Relaxed surfaces of YTiSbO6 (P312)

Miller indices refer to the conventional cell with roughly a = 5.2 Å, c = 4.9 Å. A slab's termination, or an adsorbate's site, needn't be the most stable one. Unless it was free, the lattice is the bulk crystal's, which may come from another functional.

A (2-1-12) slab (30 O, 5 Sb, 5 Ti and 5 Y atoms), relaxed in r2SCAN:
45
Lattice="7.0957 0 0 0 8.9542 0 0 0 24.932" pbc="T T F"
O 6.999 0.042 7.719
O 2.152 7.391 8.502
O 2.12 1.521 8.562
Ti 0.43 1.407 8.935
Sb 0.324 7.55 8.944
Y 3.661 0.012 9.022
O 5.419 7.321 9.132
O 5.316 1.584 9.169
O 4.951 4.506 9.382
O 0.231 2.974 10.087
O 0.248 6.002 10.128
O 0.476 0.037 10.285
Ti 5.283 5.93 10.446
Sb 5.359 2.961 10.517
Y 1.698 4.472 10.989
O 3.417 6.069 11.027
O 3.412 2.881 11.052
O 3.307 0.016 11.205
O 5.748 4.466 11.806
O 5.475 7.301 12.044
O 5.484 1.673 12.058
Ti 3.548 1.553 12.466
Sb 3.548 7.445 12.466
Y 0 8.917 12.466
O 1.612 1.673 12.874
O 1.621 7.301 12.888
O 1.348 4.466 13.126
O 3.789 0.016 13.727
O 3.684 2.881 13.88
Y 5.398 4.472 13.943
O 3.679 6.069 13.905
Sb 1.737 2.961 14.415
Ti 1.813 5.93 14.486
O 6.62 0.037 14.647
O 6.865 2.974 14.845
O 6.847 6.002 14.804
O 2.145 4.506 15.55
O 1.78 1.584 15.763
O 1.676 7.321 15.8
Y 3.435 0.012 15.91
Ti 6.666 1.407 15.997
Sb 6.771 7.55 15.988
O 4.975 1.521 16.37
O 4.944 7.391 16.43
O 0.097 0.042 17.213

A (2-1-12) slab with H2O added as an adsorbate (2 H, 31 O, 5 Sb, 5 Ti and 5 Y atoms), relaxed in r2SCAN with the first 28 atoms held:
48
Lattice="7.0957 0 0 0 8.9542 0 0 0 24.932" pbc="T T F"
O 6.999 0.042 6.469
O 2.12 1.521 7.312
O 2.152 7.391 7.252
Ti 0.43 1.407 7.685
Sb 0.324 7.55 7.694
Y 3.661 0.012 7.772
O 5.316 1.584 7.919
O 5.419 7.321 7.882
O 4.951 4.506 8.132
O 0.231 2.974 8.837
O 0.248 6.002 8.878
O 0.476 0.037 9.035
Ti 5.283 5.93 9.196
Sb 5.359 2.961 9.267
Y 1.698 4.472 9.739
O 3.412 2.881 9.802
O 3.417 6.069 9.777
O 3.307 0.016 9.955
O 5.748 4.466 10.556
O 5.484 1.673 10.808
O 5.475 7.301 10.794
Ti 3.548 1.553 11.216
Sb 3.548 7.445 11.216
Y 0 8.917 11.216
O 1.612 1.673 11.624
O 1.621 7.301 11.638
O 1.348 4.466 11.876
O 3.789 0.016 12.477
O 3.676 2.869 12.641
O 3.658 6.089 12.666
Y 5.401 4.462 12.775
Sb 1.739 2.947 13.162
Ti 1.794 5.932 13.195
O 6.632 0.046 13.417
O 6.873 6.061 13.513
O 6.882 2.936 13.585
O 2.1 4.5 14.311
O 1.805 1.578 14.522
Y 3.438 0.015 14.647
O 1.718 7.311 14.564
Sb 6.826 7.567 14.746
Ti 6.67 1.42 14.772
O 4.712 4.727 15.023
O 4.981 1.489 15.145
H 3.769 4.479 15.078
H 4.726 5.706 15.203
O 4.992 7.363 15.224
O 0.126 0.046 15.982

A (2-1-12) slab with H2O added as an adsorbate (2 H, 31 O, 5 Sb, 5 Ti and 5 Y atoms), relaxed in r2SCAN with the first 28 atoms held:
48
Lattice="7.0957 0 0 0 8.9542 0 0 0 24.932" pbc="T T F"
O 6.999 0.042 6.469
O 2.12 1.521 7.312
O 2.152 7.391 7.252
Ti 0.43 1.407 7.685
Sb 0.324 7.55 7.694
Y 3.661 0.012 7.772
O 5.316 1.584 7.919
O 5.419 7.321 7.882
O 4.951 4.506 8.132
O 0.231 2.974 8.837
O 0.248 6.002 8.878
O 0.476 0.037 9.035
Ti 5.283 5.93 9.196
Sb 5.359 2.961 9.267
Y 1.698 4.472 9.739
O 3.412 2.881 9.802
O 3.417 6.069 9.777
O 3.307 0.016 9.955
O 5.748 4.466 10.556
O 5.484 1.673 10.808
O 5.475 7.301 10.794
Ti 3.548 1.553 11.216
Sb 3.548 7.445 11.216
Y 0 8.917 11.216
O 1.612 1.673 11.624
O 1.621 7.301 11.638
O 1.348 4.466 11.876
O 3.789 0.016 12.477
O 3.678 2.91 12.616
Y 5.411 4.488 12.687
O 3.656 6.066 12.673
Sb 1.728 2.946 13.146
Ti 1.787 5.935 13.241
O 6.659 0.125 13.413
O 6.85 2.963 13.549
O 6.845 6.062 13.52
O 2.022 4.482 14.353
O 1.843 1.579 14.483
Y 3.441 0.004 14.644
O 1.683 7.321 14.562
Sb 6.782 7.636 14.703
Ti 6.653 1.54 14.884
O 4.948 1.537 15.16
O 4.97 7.412 15.185
H 0.915 3.62 15.821
O 0.101 0.083 15.989
O 0.263 3.059 16.293
H 0.749 2.641 17.012

A (2-1-12) slab with NH3 added as an adsorbate (3 H, 1 N, 30 O, 5 Sb, 5 Ti and 5 Y atoms), relaxed in r2SCAN with the first 28 atoms held:
49
Lattice="7.0957 0 0 0 8.9542 0 0 0 24.932" pbc="T T F"
O 6.999 0.042 6.469
O 2.12 1.521 7.312
O 2.152 7.391 7.252
Ti 0.43 1.407 7.685
Sb 0.324 7.55 7.694
Y 3.661 0.012 7.772
O 5.316 1.584 7.919
O 5.419 7.321 7.882
O 4.951 4.506 8.132
O 0.231 2.974 8.837
O 0.248 6.002 8.878
O 0.476 0.037 9.035
Ti 5.283 5.93 9.196
Sb 5.359 2.961 9.267
Y 1.698 4.472 9.739
O 3.412 2.881 9.802
O 3.417 6.069 9.777
O 3.307 0.016 9.955
O 5.748 4.466 10.556
O 5.484 1.673 10.808
O 5.475 7.301 10.794
Ti 3.548 1.553 11.216
Sb 3.548 7.445 11.216
Y 0 8.917 11.216
O 1.612 1.673 11.624
O 1.621 7.301 11.638
O 1.348 4.466 11.876
O 3.789 0.016 12.477
O 3.673 2.885 12.644
O 3.671 6.055 12.644
Y 5.41 4.474 12.682
Sb 1.726 2.973 13.173
Ti 1.795 5.969 13.211
O 6.628 8.922 13.429
O 6.838 6.012 13.524
O 6.854 2.954 13.595
O 2.068 4.529 14.338
O 1.777 1.602 14.532
O 1.713 7.337 14.507
Y 3.467 0.022 14.644
Ti 6.696 1.336 14.723
Sb 6.779 7.462 14.844
O 5.013 1.514 15.158
O 4.919 7.399 15.222
H 0.846 5.257 15.905
O 0.128 0.015 15.994
N 0.197 5.905 16.37
H 6.462 5.416 16.684
H 0.656 6.333 17.166

A (2-1-12) slab with NH3 added as an adsorbate (3 H, 1 N, 30 O, 5 Sb, 5 Ti and 5 Y atoms), relaxed in r2SCAN with the first 28 atoms held:
49
Lattice="7.0957 0 0 0 8.9542 0 0 0 24.932" pbc="T T F"
O 6.999 0.042 6.469
O 2.12 1.521 7.312
O 2.152 7.391 7.252
Ti 0.43 1.407 7.685
Sb 0.324 7.55 7.694
Y 3.661 0.012 7.772
O 5.316 1.584 7.919
O 5.419 7.321 7.882
O 4.951 4.506 8.132
O 0.231 2.974 8.837
O 0.248 6.002 8.878
O 0.476 0.037 9.035
Ti 5.283 5.93 9.196
Sb 5.359 2.961 9.267
Y 1.698 4.472 9.739
O 3.412 2.881 9.802
O 3.417 6.069 9.777
O 3.307 0.016 9.955
O 5.748 4.466 10.556
O 5.484 1.673 10.808
O 5.475 7.301 10.794
Ti 3.548 1.553 11.216
Sb 3.548 7.445 11.216
Y 0 8.917 11.216
O 1.612 1.673 11.624
O 1.621 7.301 11.638
O 1.348 4.466 11.876
O 3.789 0.016 12.477
O 3.678 2.895 12.624
Y 5.407 4.48 12.683
O 3.667 6.067 12.665
Sb 1.725 2.947 13.155
Ti 1.799 5.933 13.239
O 6.656 0.108 13.407
O 6.846 6.034 13.54
O 6.849 2.965 13.571
O 2.079 4.493 14.331
O 1.829 1.586 14.506
Y 3.44 0.005 14.637
O 1.687 7.322 14.555
Sb 6.777 7.622 14.694
Ti 6.654 1.527 14.896
O 4.947 1.538 15.184
O 4.962 7.403 15.183
O 0.093 0.047 15.995
H 0.914 3.572 16.065
N 0.215 2.947 16.468
H 6.572 3.502 16.884
H 0.659 2.406 17.201

A (2-1-12) slab with NH3 added as an adsorbate (3 H, 1 N, 30 O, 5 Sb, 5 Ti and 5 Y atoms), relaxed in r2SCAN with the first 28 atoms held:
49
Lattice="7.0957 0 0 0 8.9542 0 0 0 24.932" pbc="T T F"
O 6.999 0.042 6.469
O 2.12 1.521 7.312
O 2.152 7.391 7.252
Ti 0.43 1.407 7.685
Sb 0.324 7.55 7.694
Y 3.661 0.012 7.772
O 5.316 1.584 7.919
O 5.419 7.321 7.882
O 4.951 4.506 8.132
O 0.231 2.974 8.837
O 0.248 6.002 8.878
O 0.476 0.037 9.035
Ti 5.283 5.93 9.196
Sb 5.359 2.961 9.267
Y 1.698 4.472 9.739
O 3.412 2.881 9.802
O 3.417 6.069 9.777
O 3.307 0.016 9.955
O 5.748 4.466 10.556
O 5.484 1.673 10.808
O 5.475 7.301 10.794
Ti 3.548 1.553 11.216
Sb 3.548 7.445 11.216
Y 0 8.917 11.216
O 1.612 1.673 11.624
O 1.621 7.301 11.638
O 1.348 4.466 11.876
O 3.789 0.016 12.477
O 3.673 2.869 12.642
O 3.664 6.088 12.679
Y 5.392 4.473 12.785
Sb 1.735 2.956 13.153
Ti 1.799 5.938 13.211
O 6.631 0.048 13.416
O 6.866 6.067 13.528
O 6.88 2.937 13.586
O 2.058 4.506 14.312
O 1.81 1.598 14.529
O 1.722 7.324 14.565
Y 3.464 0.034 14.652
Ti 6.697 1.41 14.758
Sb 6.827 7.572 14.756
O 5.012 1.519 15.183
H 3.781 4.209 15.248
N 4.736 4.551 15.175
O 5 7.426 15.251
H 4.715 5.536 15.453
H 5.29 4.029 15.841
O 0.16 0.057 15.983

A (2-1-12) slab (30 O, 5 Sb, 5 Ti and 5 Y atoms), relaxed in HSE06+D4 with the first 28 atoms held:
45
Lattice="7.0957 0 0 0 8.9542 0 0 0 24.932" pbc="T T F"
O 6.999 0.042 6.469
O 2.12 1.521 7.312
O 2.152 7.391 7.252
Ti 0.43 1.407 7.685
Sb 0.324 7.55 7.694
Y 3.661 0.012 7.772
O 5.316 1.584 7.919
O 5.419 7.321 7.882
O 4.951 4.506 8.132
O 0.231 2.974 8.837
O 0.248 6.002 8.878
O 0.476 0.037 9.035
Ti 5.283 5.93 9.196
Sb 5.359 2.961 9.267
Y 1.698 4.472 9.739
O 3.412 2.881 9.802
O 3.417 6.069 9.777
O 3.307 0.016 9.955
O 5.748 4.466 10.556
O 5.484 1.673 10.808
O 5.475 7.301 10.794
Ti 3.548 1.553 11.216
Sb 3.548 7.445 11.216
Y 0 8.917 11.216
O 1.612 1.673 11.624
O 1.621 7.301 11.638
O 1.348 4.466 11.876
O 3.789 0.016 12.477
O 3.674 2.879 12.606
O 3.669 6.064 12.636
Y 5.392 4.472 12.68
Sb 1.732 2.961 13.147
Ti 1.807 5.922 13.214
O 6.627 0.04 13.368
O 6.849 5.998 13.529
O 6.866 2.97 13.573
O 2.141 4.506 14.269
O 1.779 1.586 14.484
O 1.666 7.314 14.517
Y 3.429 0.009 14.638
Ti 6.664 1.403 14.713
Sb 6.771 7.554 14.689
O 4.988 1.507 15.077
O 4.952 7.398 15.13
O 0.091 0.036 15.912

A (2-1-12) slab with H2O added as an adsorbate (2 H, 31 O, 5 Sb, 5 Ti and 5 Y atoms), relaxed in HSE06+D4 with the first 28 atoms held:
48
Lattice="7.0957 0 0 0 8.9542 0 0 0 24.932" pbc="T T F"
O 6.999 0.042 6.469
O 2.12 1.521 7.312
O 2.152 7.391 7.252
Ti 0.43 1.407 7.685
Sb 0.324 7.55 7.694
Y 3.661 0.012 7.772
O 5.316 1.584 7.919
O 5.419 7.321 7.882
O 4.951 4.506 8.132
O 0.231 2.974 8.837
O 0.248 6.002 8.878
O 0.476 0.037 9.035
Ti 5.283 5.93 9.196
Sb 5.359 2.961 9.267
Y 1.698 4.472 9.739
O 3.412 2.881 9.802
O 3.417 6.069 9.777
O 3.307 0.016 9.955
O 5.748 4.466 10.556
O 5.484 1.673 10.808
O 5.475 7.301 10.794
Ti 3.548 1.553 11.216
Sb 3.548 7.445 11.216
Y 0 8.917 11.216
O 1.612 1.673 11.624
O 1.621 7.301 11.638
O 1.348 4.466 11.876
O 3.789 0.016 12.477
O 3.667 2.866 12.614
O 3.645 6.084 12.643
Y 5.395 4.458 12.761
Sb 1.735 2.948 13.144
Ti 1.788 5.927 13.17
O 6.638 0.05 13.384
O 6.877 6.056 13.485
O 6.885 2.935 13.567
O 2.103 4.5 14.279
O 1.807 1.581 14.494
O 1.705 7.305 14.529
Y 3.429 0.012 14.624
Ti 6.665 1.416 14.735
Sb 6.825 7.57 14.693
H 3.748 4.513 15.031
O 4.695 4.742 14.99
O 4.991 1.473 15.097
H 4.728 5.718 15.171
O 5.001 7.365 15.172
O 0.118 0.042 15.927

A (2-1-12) slab with NH3 added as an adsorbate (3 H, 1 N, 30 O, 5 Sb, 5 Ti and 5 Y atoms), relaxed in HSE06+D4 with the first 28 atoms held:
49
Lattice="7.0957 0 0 0 8.9542 0 0 0 24.932" pbc="T T F"
O 6.999 0.042 6.469
O 2.12 1.521 7.312
O 2.152 7.391 7.252
Ti 0.43 1.407 7.685
Sb 0.324 7.55 7.694
Y 3.661 0.012 7.772
O 5.316 1.584 7.919
O 5.419 7.321 7.882
O 4.951 4.506 8.132
O 0.231 2.974 8.837
O 0.248 6.002 8.878
O 0.476 0.037 9.035
Ti 5.283 5.93 9.196
Sb 5.359 2.961 9.267
Y 1.698 4.472 9.739
O 3.412 2.881 9.802
O 3.417 6.069 9.777
O 3.307 0.016 9.955
O 5.748 4.466 10.556
O 5.484 1.673 10.808
O 5.475 7.301 10.794
Ti 3.548 1.553 11.216
Sb 3.548 7.445 11.216
Y 0 8.917 11.216
O 1.612 1.673 11.624
O 1.621 7.301 11.638
O 1.348 4.466 11.876
O 3.789 0.016 12.477
O 3.661 2.882 12.621
O 3.659 6.05 12.624
Y 5.401 4.472 12.668
Sb 1.719 2.974 13.156
Ti 1.788 5.963 13.186
O 6.633 8.922 13.395
O 6.837 6.009 13.487
O 6.852 2.95 13.568
O 2.057 4.529 14.31
O 1.768 1.603 14.503
O 1.701 7.33 14.466
Y 3.452 0.017 14.621
Ti 6.686 1.333 14.68
Sb 6.772 7.462 14.791
O 5.017 1.501 15.105
O 4.917 7.406 15.161
H 0.829 5.263 15.849
O 0.113 0.009 15.937
N 0.181 5.912 16.311
H 6.447 5.425 16.627
H 0.641 6.342 17.105
